Relaxed structures from a DFT study of Ge on Zr's site in HfZrO4 (P21)

They can include metastable forms and reference structures, such as a clean host or a free molecule. Learned potentials proposed many of the starting structures, and made any amorphous part.

A periodic cell (GeHf16O64Zr15), relaxed in r2SCAN:
96
Lattice="-0.0046 0 10.5321 10.0993 0 5.2652 -0.0023 10.1551 5.266" pbc="T T T"
O 2.171 0.761 1.912
Ge 1.303 2.4 2.307
O 2.681 3.191 3.306
O 0.27 1.474 3.693
O 5.231 1.253 3.828
O 0.176 6.393 3.855
O 2.875 0.705 4.55
O 7.891 0.745 4.535
O 2.83 5.822 4.563
Hf 3.808 2.508 5.075
Hf 1.208 0.007 5.416
Hf 1.159 5.09 5.466
O 2.197 3.294 5.985
O 7.294 3.327 5.984
O 2.223 8.391 5.976
O 4.849 1.272 6.435
O 9.964 1.273 6.409
O 4.849 6.345 6.452
O 4.863 3.805 6.678
O 7.237 0.747 7.144
O 2.18 0.721 7.17
O 2.156 5.816 7.214
O 7.193 5.772 7.189
Zr 6.224 2.56 7.727
Zr 1.17 7.636 7.735
Zr 6.253 7.59 7.737
Zr 1.191 2.537 7.757
Zr 8.956 0.076 8.023
Zr 3.887 10.135 8.042
Zr 8.941 5.045 8.104
Zr 3.852 5.082 8.067
O 2.866 3.266 8.644
O 7.889 3.251 8.625
O 2.887 8.317 8.607
O 7.936 8.359 8.601
O 0.163 1.268 9.082
O 5.25 1.26 9.109
O 5.199 6.344 9.121
O 0.182 6.371 9.139
O 5.231 3.807 9.344
O 5.238 8.876 9.334
O 0.199 8.964 9.309
O 0.131 3.813 9.453
O 10.078 3.973 9.564
O 2.853 0.743 9.805
O 7.956 0.729 9.796
O 7.846 5.888 9.813
O 2.835 5.79 9.864
Hf 3.893 2.521 10.363
Hf 8.917 2.561 10.373
Hf 3.869 7.602 10.366
Hf 8.92 7.627 10.352
Hf 6.218 5.086 10.7
Hf 6.216 10.148 10.689
Hf 1.181 5.035 10.764
O 7.251 3.311 11.245
O 2.202 8.374 11.225
O 7.25 8.371 11.233
O 2.195 3.19 11.267
O 4.872 1.251 11.705
O 9.937 1.264 11.666
O 4.846 6.338 11.733
O 9.885 6.358 11.737
O 4.843 3.793 11.945
O 4.877 8.879 11.939
O 9.923 8.903 11.918
O 9.934 3.796 12.076
O 0.018 3.716 12.187
O 7.236 0.748 12.411
O 2.165 5.822 12.455
O 7.205 5.787 12.455
Zr 6.22 2.548 12.994
Zr 1.174 7.623 12.999
Zr 6.253 7.614 13.009
Zr 8.916 0.002 13.289
Zr 3.821 5.064 13.324
Zr 3.877 10.151 13.314
Zr 8.904 5.091 13.364
O 7.885 3.269 13.908
O 2.877 8.337 13.877
O 7.956 8.353 13.863
O 5.205 6.329 14.379
O 5.134 3.788 14.604
O 0.19 8.905 14.58
O 5.248 8.877 14.598
O 7.858 5.864 15.093
Hf 8.896 2.499 15.635
Hf 3.875 7.607 15.62
Hf 8.935 7.629 15.611
Hf 1.181 10.143 15.923
Hf 6.258 10.143 15.946
Hf 6.202 5.074 15.969
O 7.27 8.369 16.501
O 9.876 6.292 16.989
O 4.895 8.875 17.2
O 9.922 8.87 17.181

A periodic cell (GeHf16O64Zr15, charge +2), relaxed in r2SCAN:
96
Lattice="-0.0046 0 10.5321 10.0993 0 5.2652 -0.0023 10.1551 5.266" pbc="T T T"
O 2.169 0.653 1.903
Ge 1.413 2.26 2.388
O 0.358 3.819 2.768
O 2.838 3.048 3.302
O 0.317 1.365 3.76
O 5.271 1.251 3.865
O 0.157 6.358 3.879
O 0.117 3.846 4.222
O 7.896 0.641 4.499
O 2.813 5.827 4.519
O 2.904 0.677 4.572
Hf 3.837 2.502 5.091
Hf 1.208 5.169 5.522
O 2.175 8.381 5.933
O 2.236 3.353 6
O 7.38 3.391 6.006
O 4.825 6.351 6.429
O 4.872 1.271 6.467
O 10.029 1.521 6.455
O 4.903 3.802 6.67
O 2.184 0.767 7.145
O 7.285 0.796 7.102
O 7.153 5.827 7.147
O 2.17 5.864 7.192
Zr 1.183 2.523 7.715
Zr 6.239 2.558 7.729
Zr 6.212 7.635 7.707
Zr 1.172 7.698 7.726
Zr 3.874 0.005 8.039
Zr 8.958 0.079 8.037
Zr 3.881 5.093 8.036
Zr 8.768 5.173 8.135
Zr 3.913 10.141 8.073
O 7.923 3.297 8.636
O 2.898 8.328 8.601
O 7.951 8.273 8.57
O 2.771 3.344 8.702
O 0.133 1.248 9.04
O 5.22 1.284 9.122
O 5.221 6.343 9.104
O 0.206 6.36 9.122
O 5.198 3.805 9.323
O 0.188 8.931 9.302
O 5.256 8.878 9.312
O 0.045 3.817 9.529
O 2.819 0.782 9.787
O 7.91 0.756 9.775
O 2.868 5.833 9.815
O 7.851 5.869 9.838
Hf 3.834 2.541 10.357
Hf 8.845 2.486 10.389
Hf 3.884 7.624 10.36
Hf 8.928 7.66 10.359
Hf 1.152 0.028 10.622
Hf 1.255 5.088 10.654
Hf 6.179 5.082 10.698
Hf 1.212 10.135 10.665
Hf 6.202 10.127 10.707
O 7.207 3.28 11.217
O 2.21 8.358 11.224
O 7.245 8.359 11.234
O 2.051 3.215 11.344
O 9.91 1.221 11.66
O 4.827 1.268 11.717
O 4.844 6.342 11.725
O 9.885 6.407 11.758
O 4.799 3.802 11.905
O 4.881 8.883 11.931
O 9.904 9.003 11.886
O 9.925 3.813 11.957
O 7.213 0.742 12.396
O 2.192 5.822 12.396
O 7.196 5.762 12.441
Zr 6.168 2.542 12.969
Zr 1.194 7.576 13.002
Zr 6.26 7.603 13.008
Zr 3.825 5.06 13.312
Zr 8.894 5.09 13.359
O 7.87 3.243 13.843
O 2.863 8.355 13.861
O 7.959 8.373 13.857
O 5.186 6.334 14.364
O 5.168 3.792 14.596
O 0.187 8.898 14.564
O 5.232 8.887 14.581
O 7.833 5.886 15.043
Hf 8.785 2.398 15.51
Hf 3.852 7.628 15.602
Hf 8.923 7.601 15.6
Hf 6.185 5.091 15.929
Hf 6.207 10.152 15.943
O 7.273 8.401 16.49
O 9.857 6.144 16.971
O 9.933 8.791 17.166
O 4.864 8.893 17.17
Zr 8.899 10.086 18.494

A periodic cell (GeHf16O64Zr15, charge -2), relaxed in r2SCAN:
96
Lattice="-0.0046 0 10.5321 10.0993 0 5.2652 -0.0023 10.1551 5.266" pbc="T T T"
O 2.181 0.61 1.897
Ge 1.398 2.5 2.45
Zr 3.869 0.006 2.816
O 3.042 3.222 3.323
O 5.24 1.277 3.875
O 0.19 6.39 3.86
O 0.119 1.215 3.994
O 0.028 3.929 4.197
O 7.866 0.731 4.546
O 2.852 0.729 4.571
O 2.85 5.798 4.573
Hf 3.876 2.551 5.09
Hf 1.134 0.04 5.43
Hf 6.218 0.009 5.448
Hf 1.146 5.085 5.435
O 7.182 3.225 5.946
O 2.175 3.266 5.937
O 2.169 8.307 5.945
O 9.806 1.199 6.421
O 4.828 1.264 6.472
O 4.846 6.348 6.464
O 4.844 3.814 6.668
O 2.132 0.701 7.189
O 7.177 0.687 7.202
O 2.138 5.771 7.204
O 7.2 5.771 7.202
Zr 6.22 2.537 7.729
Zr 1.174 2.56 7.748
Zr 1.176 7.622 7.737
Zr 6.237 7.612 7.738
Zr 3.842 0.014 8.066
Zr 8.947 0.056 8.07
Zr 8.952 5.048 8.06
Zr 3.851 5.088 8.07
O 2.917 3.234 8.576
O 7.912 3.233 8.595
O 2.898 8.306 8.599
O 7.936 8.335 8.597
O 0.174 1.291 9.148
O 5.202 1.27 9.127
O 0.159 6.346 9.131
O 5.214 6.351 9.122
O 0.231 3.813 9.294
O 5.241 3.82 9.337
O 0.206 8.868 9.321
O 5.24 8.885 9.344
O 2.821 0.752 9.824
O 7.829 0.752 9.821
O 2.829 5.831 9.823
O 7.866 5.866 9.824
Hf 8.931 2.541 10.359
Hf 3.868 2.55 10.361
Hf 3.855 7.613 10.365
Hf 8.917 7.623 10.353
Hf 1.137 0.015 10.725
Hf 6.199 0.004 10.704
Hf 1.136 5.069 10.727
Hf 6.225 5.087 10.701
O 2.237 3.345 11.18
O 7.256 3.301 11.246
O 2.187 8.365 11.226
O 7.239 8.356 11.23
O 4.839 1.282 11.737
O 9.881 6.348 11.73
O 4.854 6.354 11.719
O 9.868 1.302 11.793
O 4.89 3.821 11.932
O 4.852 8.884 11.947
O 9.91 8.865 11.945
O 9.926 3.816 11.982
O 7.183 0.712 12.451
O 2.147 5.807 12.463
O 7.199 5.794 12.465
Zr 6.229 2.561 13.011
Zr 6.228 7.632 13.005
Zr 1.157 7.658 12.986
Zr 8.9 0.044 13.348
Zr 3.848 5.072 13.325
Zr 8.914 5.081 13.331
O 7.947 3.248 13.882
O 2.882 8.324 13.875
O 7.933 8.336 13.874
O 5.216 6.356 14.389
O 5.29 3.827 14.602
O 0.174 8.916 14.591
O 5.225 8.892 14.604
O 7.885 5.827 15.106
Hf 3.857 7.607 15.626
Hf 8.917 7.63 15.621
Hf 8.941 2.566 15.66
Hf 6.223 5.072 15.98
O 7.23 8.35 16.494
O 9.719 3.942 17.021
O 9.916 6.423 17.009
O 4.849 8.878 17.209
O 9.891 8.932 17.184

A periodic cell (GeHf16O64Zr15, charge -1, atomic moments summing to 0.9 μB), relaxed in r2SCAN:
96
Lattice="-0.0046 0 10.5321 10.0993 0 5.2652 -0.0023 10.1551 5.266" pbc="T T T"
O 2.189 0.703 1.923
Ge 1.436 2.401 2.373
O 2.917 3.167 3.307
O 0.219 1.298 3.899
O 5.257 1.265 3.868
O 0.188 6.392 3.858
O 0.056 3.926 4.178
O 2.882 0.704 4.576
O 7.905 0.727 4.566
O 2.846 5.802 4.564
Hf 3.859 2.525 5.096
Hf 1.163 0.039 5.425
Hf 6.237 0.002 5.447
Hf 1.147 5.09 5.431
O 7.193 3.239 5.939
O 2.187 3.275 5.954
O 2.202 8.36 5.965
O 9.907 1.262 6.449
O 4.845 1.264 6.468
O 4.851 6.344 6.458
O 4.843 3.808 6.672
O 2.155 0.712 7.188
O 7.209 0.705 7.192
O 2.145 5.791 7.201
O 7.199 5.76 7.19
Zr 6.226 2.547 7.727
Zr 1.176 2.562 7.74
Zr 1.179 7.63 7.734
Zr 6.252 7.596 7.738
Zr 3.86 0.004 8.063
Zr 8.963 0.068 8.062
Zr 8.957 5.047 8.059
Zr 3.848 5.085 8.071
Zr 3.907 10.145 8.085
O 2.895 3.24 8.62
O 7.917 3.234 8.598
O 2.901 8.31 8.603
O 7.945 8.342 8.595
O 0.182 1.289 9.135
O 5.225 1.268 9.132
O 5.21 6.345 9.123
O 0.17 6.357 9.135
O 0.212 3.817 9.308
O 5.24 3.812 9.337
O 0.208 8.904 9.319
O 5.249 8.879 9.345
O 2.845 0.736 9.832
O 7.904 0.736 9.825
O 2.834 5.799 9.846
O 7.865 5.867 9.82
Hf 8.945 2.558 10.349
Hf 8.919 7.625 10.348
Hf 3.881 2.534 10.363
Hf 3.862 7.606 10.369
Hf 1.152 0.01 10.693
Hf 6.234 -0.001 10.699
Hf 1.127 5.065 10.735
Hf 6.226 5.084 10.696
O 7.254 3.295 11.237
O 2.196 8.365 11.226
O 7.246 8.352 11.231
O 2.175 3.239 11.251
O 4.856 1.268 11.734
O 4.847 6.344 11.729
O 9.888 6.362 11.731
O 9.895 1.298 11.751
O 4.86 3.807 11.929
O 4.868 8.88 11.948
O 9.922 8.895 11.931
O 9.921 3.82 11.979
O 7.203 0.721 12.449
O 2.143 5.79 12.459
O 7.197 5.785 12.459
Zr 6.233 2.56 12.999
Zr 6.242 7.626 13.009
Zr 1.167 7.65 12.986
Zr 8.912 0.037 13.332
Zr 3.84 5.074 13.32
Zr 8.912 5.091 13.335
O 7.932 3.26 13.889
O 2.888 8.32 13.875
O 7.948 8.342 13.866
O 5.215 6.343 14.384
O 5.211 3.81 14.595
O 0.189 8.915 14.586
O 5.239 8.886 14.609
O 7.883 5.834 15.1
Hf 3.869 7.607 15.626
Hf 8.925 7.639 15.615
Hf 8.942 2.567 15.658
Hf 6.215 5.066 15.969
O 7.248 8.355 16.497
O 9.912 6.407 17.001
O 9.777 3.897 17.078
O 4.877 8.876 17.212
O 9.91 8.926 17.184

A periodic cell (GeHf16O64Zr15, charge +1, atomic moments summing to 0.9 μB), relaxed in r2SCAN:
96
Lattice="-0.0046 0 10.5321 10.0993 0 5.2652 -0.0023 10.1551 5.266" pbc="T T T"
O 2.155 0.769 1.921
Ge 1.17 2.329 2.274
O 2.548 3.203 3.251
O 0.239 1.464 3.686
O 5.228 1.259 3.826
O 0.179 6.394 3.863
O 2.878 0.72 4.544
O 7.897 0.743 4.536
O 2.832 5.822 4.543
Hf 3.88 2.469 5.107
Hf 1.217 0.006 5.414
Hf 1.149 5.12 5.453
O 2.22 3.298 5.902
O 7.279 3.323 5.976
O 2.224 8.39 5.984
O 4.869 1.26 6.44
O 9.976 1.282 6.403
O 4.845 6.339 6.459
O 4.856 3.792 6.685
O 7.245 0.748 7.144
O 2.192 0.736 7.164
O 2.154 5.81 7.205
O 7.189 5.766 7.192
Zr 6.234 2.558 7.729
Zr 1.169 7.639 7.742
Zr 6.252 7.587 7.742
Zr 1.175 2.523 7.752
Zr 8.939 0.05 8.031
Zr 3.877 10.129 8.04
Zr 3.849 5.09 8.071
Zr 8.937 5.05 8.112
O 7.896 3.252 8.624
O 2.886 8.317 8.611
O 7.933 8.363 8.605
O 2.844 3.268 8.659
O 0.16 1.268 9.071
O 5.248 1.26 9.11
O 5.195 6.346 9.128
O 0.184 6.366 9.151
O 5.237 3.807 9.342
O 5.234 8.88 9.334
O 0.2 8.96 9.314
O 0.147 3.799 9.467
O 10.078 3.969 9.567
O 7.95 0.729 9.799
O 2.851 0.754 9.812
O 7.848 5.889 9.816
O 2.834 5.791 9.864
Hf 3.936 2.506 10.349
Hf 8.91 2.562 10.376
Hf 3.866 7.61 10.368
Hf 8.919 7.632 10.353
Hf 6.222 5.095 10.7
Hf 6.229 10.132 10.688
Hf 1.167 5.065 10.761
O 7.242 3.317 11.246
O 2.206 8.383 11.234
O 7.253 8.371 11.239
O 2.224 3.184 11.333
O 4.874 1.247 11.706
O 9.947 1.269 11.659
O 4.849 6.347 11.741
O 9.881 6.366 11.745
O 4.881 8.88 11.944
O 9.924 8.907 11.916
O 4.821 3.794 11.951
O 9.951 3.806 12.079
O 0.009 3.715 12.181
O 7.237 0.756 12.414
O 2.171 5.833 12.443
O 7.203 5.788 12.459
Zr 6.22 2.55 12.986
Zr 1.176 7.632 13.005
Zr 6.258 7.623 13.014
Zr 3.849 5.13 13.311
Zr 3.872 10.143 13.318
Zr 8.901 5.099 13.368
O 7.886 3.276 13.904
O 2.879 8.343 13.887
O 7.958 8.35 13.873
O 5.213 6.342 14.386
O 5.097 3.792 14.592
O 0.19 8.903 14.577
O 5.248 8.877 14.604
O 7.858 5.863 15.098
Hf 8.88 2.5 15.621
Hf 3.878 7.611 15.631
Hf 8.933 7.63 15.62
Hf 1.19 10.126 15.916
Hf 6.202 5.076 15.975
Hf 6.261 10.135 15.954
O 7.274 8.372 16.51
O 9.875 6.296 16.999
O 4.895 8.87 17.204
O 9.927 8.873 17.183
Zr 8.91 10.151 18.55

A periodic cell (GeHf16O64Zr15, charge +2), relaxed in r2SCAN:
96
Lattice="-0.0046 0 10.5321 10.0993 0 5.2652 -0.0023 10.1551 5.266" pbc="T T T"
O 2.183 1.141 1.828
Ge 1.192 2.497 2.697
Zr 3.832 0.018 2.758
O 2.704 3.285 3.34
O 5.178 1.268 3.826
O 0.232 1.355 3.764
O 0.176 6.327 3.841
O 0.162 3.802 4.147
O 2.816 0.768 4.521
O 7.849 0.763 4.507
O 2.808 5.873 4.534
Hf 3.838 2.525 5.095
Hf 1.17 5.082 5.433
O 7.337 3.344 5.988
O 2.282 8.535 6.042
O 2.236 3.321 6.104
O 9.797 1.184 6.41
O 4.841 1.28 6.431
O 4.856 6.352 6.46
O 4.853 3.803 6.686
O 2.194 5.854 7.149
O 7.176 0.713 7.16
O 2.168 0.756 7.172
O 7.202 5.759 7.193
Zr 1.038 2.507 7.665
Zr 6.246 2.554 7.692
Zr 1.197 7.635 7.733
Zr 6.256 7.614 7.742
Zr 8.908 0.014 7.992
Zr 3.906 5.172 8.033
Zr 8.945 5.028 8.061
O 7.961 3.218 8.579
O 7.952 8.319 8.617
O 2.855 8.426 8.628
O 2.691 3.356 8.837
O 0.169 1.26 9.105
O 5.276 1.254 9.097
O 0.17 6.375 9.126
O 5.232 6.359 9.127
O 5.212 3.8 9.295
O 0.181 8.929 9.323
O 5.227 8.899 9.313
O 0.076 3.847 9.363
O 2.806 5.944 9.735
O 2.886 0.734 9.806
O 7.959 0.711 9.8
O 7.899 5.787 9.801
O 2.356 3.416 10.3
Hf 4.101 2.371 10.385
Hf 8.878 2.539 10.353
Hf 3.878 7.641 10.359
Hf 8.934 7.599 10.363
Hf 1.147 5.173 10.617
Hf 1.158 0.051 10.696
Hf 6.213 5.068 10.684
Hf 1.197 10.125 10.689
Hf 6.209 10.14 10.682
O 7.175 3.247 11.193
O 7.265 8.363 11.225
O 2.213 8.383 11.251
O 4.943 1.179 11.731
O 9.914 1.251 11.681
O 4.838 6.328 11.714
O 9.913 6.334 11.726
O 4.785 3.742 11.941
O 9.848 3.79 11.942
O 4.874 8.876 11.93
O 9.957 8.862 11.935
O 0.295 3.658 12.074
O 7.26 0.713 12.422
O 2.187 5.793 12.356
O 7.179 5.764 12.423
Zr 6.232 2.522 13.021
Zr 1.188 7.594 13.011
Zr 6.232 7.608 12.996
Zr 3.842 5.106 13.322
Zr 8.876 5.092 13.337
Zr 3.851 10.137 13.305
O 7.887 3.258 13.87
O 2.875 8.33 13.882
O 7.932 8.327 13.864
O 5.21 6.345 14.389
O 5.157 3.801 14.61
O 0.207 8.883 14.618
O 5.24 8.879 14.597
O 7.86 5.856 15.066
Hf 8.912 2.475 15.619
Hf 3.872 7.648 15.636
Hf 8.93 7.625 15.607
Hf 6.22 5.086 15.958
Hf 6.308 10.08 15.955
O 7.278 8.34 16.512
O 9.845 6.272 16.982
O 9.933 8.847 17.203
O 4.901 8.867 17.214
Zr 8.906 10.11 18.584

A periodic cell (GeHf32O128Zr31), relaxed in r2SCAN:
192
Lattice="10.1016 -10.1551 -0.0009 -10.1016 -10.1551 0.0009 -10.097 0 -10.5312" pbc="T T T"
Hf -19.017 -10.159 -10.41
Hf -13.96 -10.162 -10.367
Hf -3.882 -10.158 -10.362
Hf -8.924 -10.15 -10.362
Hf -13.984 -5.071 -10.355
Hf -8.928 -5.065 -10.351
Hf -8.912 -15.277 -10.308
Hf -13.97 -15.213 -10.346
O -7.9 -17.121 -9.806
O -12.94 -11.956 -9.833
O -7.895 -11.938 -9.836
O -2.852 -11.948 -9.833
O -12.958 -6.869 -9.822
O -7.89 -6.859 -9.818
O -2.783 -6.823 -9.81
O -7.879 -1.761 -9.821
O -10.235 -19.029 -9.389
O -10.311 -14.021 -9.341
O -5.25 -13.964 -9.325
O -15.335 -8.892 -9.346
O -10.29 -8.879 -9.336
O -5.24 -8.88 -9.336
O -10.298 -3.787 -9.325
O -5.247 -3.801 -9.331
O -5.25 -16.507 -9.122
O -15.314 -11.427 -9.126
O -10.285 -11.433 -9.132
O -5.225 -11.418 -9.121
O -0.176 -11.399 -9.144
O -10.286 -6.335 -9.101
O -5.217 -6.34 -9.126
O -10.066 -16.584 -8.882
O -7.933 -19.54 -8.618
O -12.991 -14.523 -8.598
O -7.926 -14.481 -8.618
O -2.896 -14.521 -8.606
O -12.985 -9.432 -8.619
O -7.94 -9.441 -8.609
O -2.862 -9.414 -8.64
O -7.949 -4.349 -8.599
Ge -8.796 -17.9 -8.227
Zr -13.945 -12.701 -8.056
Zr -8.92 -12.671 -8.063
Zr -3.853 -12.682 -8.051
Zr -13.975 -7.606 -8.065
Zr -8.916 -7.597 -8.06
Zr -3.864 -7.593 -8.06
Zr -8.922 -2.505 -8.07
Zr -1.137 -10.067 -7.769
Zr -11.25 -15.258 -7.688
Zr -6.276 -15.236 -7.741
Zr -16.317 -10.158 -7.747
Zr -11.28 -10.132 -7.734
Zr -6.23 -10.139 -7.732
Zr -6.239 -5.062 -7.731
Zr -11.288 -5.044 -7.722
O -7.422 -17.11 -7.228
O -7.213 -11.97 -7.188
O -2.141 -11.954 -7.205
O -12.26 -11.948 -7.185
O -12.288 -6.875 -7.174
O -7.21 -6.9 -7.183
O -2.201 -6.898 -7.168
O -7.211 -1.821 -7.19
O 0.27 -8.666 -6.838
O -4.885 -13.971 -6.681
O -9.918 -13.905 -6.677
O -14.982 -8.886 -6.69
O -9.924 -8.857 -6.673
O -4.847 -8.879 -6.673
O -9.923 -3.76 -6.663
O -4.891 -3.796 -6.672
O -4.96 -16.514 -6.469
O -14.956 -11.418 -6.462
O -9.903 -11.387 -6.469
O -4.846 -11.419 -6.464
O 0.202 -11.33 -6.485
O -4.866 -6.331 -6.453
O -9.92 -6.316 -6.45
O -0.012 -6.171 -6.241
O -7.263 -14.488 -5.969
O -2.22 -14.457 -5.969
O -12.312 -9.389 -5.975
O -7.245 -9.399 -5.972
O -2.136 -9.417 -5.993
O 2.875 -9.446 -5.971
O -7.263 -4.325 -5.963
O -2.241 -4.266 -5.975
Hf -6.294 -17.791 -5.452
Hf -1.166 -12.652 -5.452
Hf -11.276 -12.676 -5.442
Hf -6.224 -12.69 -5.443
Hf -11.282 -7.601 -5.434
Hf -6.223 -7.605 -5.429
Hf -1.172 -7.58 -5.417
Hf -6.226 -2.528 -5.436
Hf -8.937 -15.214 -5.066
Hf -3.9 -15.233 -5.108
Hf -13.985 -10.14 -5.102
Hf -8.922 -10.138 -5.101
Hf -3.845 -10.141 -5.113
Hf 1.206 -10.139 -5.099
Hf -8.933 -5.06 -5.086
Hf -3.878 -5.055 -5.096
O -2.864 -17.018 -4.578
O -7.891 -11.939 -4.565
O -2.836 -11.935 -4.567
O 2.197 -11.944 -4.567
O -7.9 -6.864 -4.561
O -2.845 -1.769 -4.556
O 2.191 -6.862 -4.548
O -2.843 -6.835 -4.548
O -5.244 -13.948 -4.074
O -0.207 -13.946 -4.069
O -10.299 -8.872 -4.081
O -5.228 -8.877 -4.08
O -0.161 -8.873 -4.113
O 4.838 -8.865 -4.083
O -5.252 -3.792 -4.066
O -0.208 -3.79 -4.059
O -5.244 -16.486 -3.859
O -10.274 -11.409 -3.868
O -5.211 -11.413 -3.871
O -0.174 -11.409 -3.872
O 4.866 -11.41 -3.864
O -5.24 -6.337 -3.851
O -0.18 -16.489 -3.837
O -0.162 -6.346 -3.741
O -2.906 -19.585 -3.351
O -2.904 -14.531 -3.352
O -7.934 -9.425 -3.352
O -2.868 -9.421 -3.368
O -7.936 -14.501 -3.316
O 2.153 -14.518 -3.337
O 2.17 -9.445 -3.343
O -2.902 -4.357 -3.334
Zr -3.887 -17.746 -2.807
Zr -8.916 -12.678 -2.798
Zr -3.858 -12.686 -2.802
Zr 1.171 -12.682 -2.792
Zr -8.919 -7.604 -2.796
Zr -3.865 -7.594 -2.8
Zr 1.191 -7.605 -2.768
Zr -3.872 -2.524 -2.8
Zr -6.232 -15.213 -2.461
Zr -1.198 -15.22 -2.456
Zr -11.298 -10.148 -2.497
Zr -6.223 -10.147 -2.486
Zr -1.179 -10.144 -2.48
Zr 3.868 -10.146 -2.465
Zr -6.241 -5.064 -2.459
Zr -1.19 -5.059 -2.449
O -2.168 -17.071 -1.931
O -7.209 -11.974 -1.919
O -2.15 -11.979 -1.927
O 2.892 -11.996 -1.921
O -7.231 -6.893 -1.898
O -2.171 -6.898 -1.9
O 2.896 -6.889 -1.907
O -2.162 -1.827 -1.924
O 0.184 -13.969 -1.4
O -4.873 -13.95 -1.405
O -9.928 -8.893 -1.444
O -4.864 -8.883 -1.418
O 0.171 -8.883 -1.412
O 5.229 -8.879 -1.407
O -4.882 -3.801 -1.4
O 0.179 -3.798 -1.394
O -4.848 -16.492 -1.186
O -9.912 -11.42 -1.211
O -4.85 -11.417 -1.205
O 0.198 -11.42 -1.201
O 5.239 -11.42 -1.195
O -4.86 -6.34 -1.197
O 0.187 -6.343 -1.151
O 0.149 -16.504 -1.118
O -2.22 -14.47 -0.713
O 2.843 -14.516 -0.675
O -7.241 -9.417 -0.718
O -2.202 -9.413 -0.709
O 2.84 -9.399 -0.704
O 7.897 -9.418 -0.714
O -2.215 -4.322 -0.684
O 2.846 -4.322 -0.685
Hf -1.193 -17.811 -0.176
Hf -6.216 -12.686 -0.17
Hf -1.166 -12.703 -0.17
Hf 3.871 -12.697 -0.159
Hf -6.207 -7.631 -0.176
Hf -1.185 -7.61 -0.159
Hf 3.878 -7.604 -0.165
Hf -1.181 -2.529 -0.168
